Relaxed crystal structures

ZrPtZn (P63/mmc), relaxed in r2SCAN:
{"group": "P6_3/mmc", "cell": {"a": 4.494, "c": 5.723}, "sites": [["Zr", "2a", 0, 0, 0], ["Zn", "2c", "1/3", "2/3", 0.25], ["Pt", "2d", "1/3", "2/3", 0.75]]}

ScPtZn (P63/mmc), relaxed in r2SCAN:
{"group": "P6_3/mmc", "cell": {"a": 4.39, "c": 6.039}, "sites": [["Sc", "2a", 0, 0, 0], ["Zn", "2c", "1/3", "2/3", 0.25], ["Pt", "2d", "1/3", "2/3", 0.75]]}

PaAuZn (P63/mmc), relaxed in r2SCAN:
{"group": "P6_3/mmc", "cell": {"a": 4.652, "c": 6.451}, "sites": [["Pa", "2a", 0, 0, 0], ["Zn", "2c", "1/3", "2/3", 0.25], ["Au", "2d", "1/3", "2/3", 0.75]]}

PaPtZn (P63/mmc), relaxed in r2SCAN:
{"group": "P6_3/mmc", "cell": {"a": 4.58, "c": 6.268}, "sites": [["Pa", "2a", 0, 0, 0], ["Zn", "2c", "1/3", "2/3", 0.25], ["Pt", "2d", "1/3", "2/3", 0.75]]}

TiNbZn (Cm), relaxed in r2SCAN:
{"group": "Cm", "cell": {"a": 8.399, "b": 4.185, "c": 8.513, "beta": 98.08}, "sites": [["Ti", "2a", 0, 0, 0], ["Ti", "2a", 0.3044, 0, 0.4161], ["Ti", "2a", 0.6505, 0, 0.1976], ["Nb", "2a", 0.0049, 0, 0.6567], ["Nb", "2a", 0.3503, 0, 0.7753], ["Nb", "2a", 0.6534, 0, 0.5402], ["Zn", "2a", 0.3243, 0, 0.0986], ["Zn", "2a", 0.6741, 0, 0.8753], ["Zn", "2a", 0.9789, 0, 0.325]]}

PaRhZn (P63/mmc), relaxed in r2SCAN:
{"group": "P6_3/mmc", "cell": {"a": 4.473, "c": 6.334}, "sites": [["Pa", "2a", 0, 0, 0], ["Zn", "2c", "1/3", "2/3", 0.25], ["Rh", "2d", "1/3", "2/3", 0.75]]}

NbAuZn (P63/mmc), relaxed in r2SCAN:
{"group": "P6_3/mmc", "cell": {"a": 4.487, "c": 5.581}, "sites": [["Nb", "2a", 0, 0, 0], ["Zn", "2c", "1/3", "2/3", 0.25], ["Au", "2d", "1/3", "2/3", 0.75]]}

PaRhZn (P-6m2), relaxed in r2SCAN:
{"group": "P-6m2", "cell": {"a": 4.481, "c": 3.163}, "sites": [["Pa", "1a", 0, 0, 0], ["Zn", "1d", "1/3", "2/3", 0.5], ["Rh", "1f", "2/3", "1/3", 0.5]]}

ZrHgZn (P63/mmc), relaxed in PBEsol:
{"group": "P6_3/mmc", "cell": {"a": 4.535, "c": 6.199}, "sites": [["Zr", "2a", 0, 0, 0], ["Zn", "2c", "1/3", "2/3", 0.25], ["Hg", "2d", "1/3", "2/3", 0.75]]}

ZrHgZn (P63/mmc), relaxed in r2SCAN:
{"group": "P6_3/mmc", "cell": {"a": 4.548, "c": 6.358}, "sites": [["Zr", "2a", 0, 0, 0], ["Zn", "2c", "1/3", "2/3", 0.25], ["Hg", "2d", "1/3", "2/3", 0.75]]}

HfHgZn (P63/mmc), relaxed in r2SCAN:
{"group": "P6_3/mmc", "cell": {"a": 4.535, "c": 6.22}, "sites": [["Hf", "2a", 0, 0, 0], ["Zn", "2c", "1/3", "2/3", 0.25], ["Hg", "2d", "1/3", "2/3", 0.75]]}

ZrAgZn (P63/mmc), relaxed in PBEsol:
{"group": "P6_3/mmc", "cell": {"a": 4.587, "c": 5.626}, "sites": [["Zr", "2a", 0, 0, 0], ["Zn", "2c", "1/3", "2/3", 0.25], ["Ag", "2d", "1/3", "2/3", 0.75]]}

ZrCdZn (P63/mmc), relaxed in PBEsol:
{"group": "P6_3/mmc", "cell": {"a": 4.559, "c": 6.153}, "sites": [["Zr", "2a", 0, 0, 0], ["Zn", "2c", "1/3", "2/3", 0.25], ["Cd", "2d", "1/3", "2/3", 0.75]]}

ZrCdZn (P63/mmc), relaxed in r2SCAN:
{"group": "P6_3/mmc", "cell": {"a": 4.576, "c": 6.325}, "sites": [["Zr", "2a", 0, 0, 0], ["Zn", "2c", "1/3", "2/3", 0.25], ["Cd", "2d", "1/3", "2/3", 0.75]]}

ZrHgZn (P63mc), relaxed in PBEsol:
{"group": "P6_3mc", "cell": {"a": 4.435, "c": 6.591}, "sites": [["Zr", "2a", 0, 0, 0], ["Zn", "2b", "1/3", "2/3", 0.2861], ["Hg", "2b", "1/3", "2/3", 0.7191]]}

TiAgZn (P63/mmc), relaxed in PBEsol:
{"group": "P6_3/mmc", "cell": {"a": 4.481, "c": 5.288}, "sites": [["Ti", "2a", 0, 0, 0], ["Zn", "2c", "1/3", "2/3", 0.25], ["Ag", "2d", "1/3", "2/3", 0.75]]}

TiAgZn (P63/mmc), relaxed in r2SCAN:
{"group": "P6_3/mmc", "cell": {"a": 4.524, "c": 5.325}, "sites": [["Ti", "2a", 0, 0, 0], ["Zn", "2c", "1/3", "2/3", 0.25], ["Ag", "2d", "1/3", "2/3", 0.75]]}
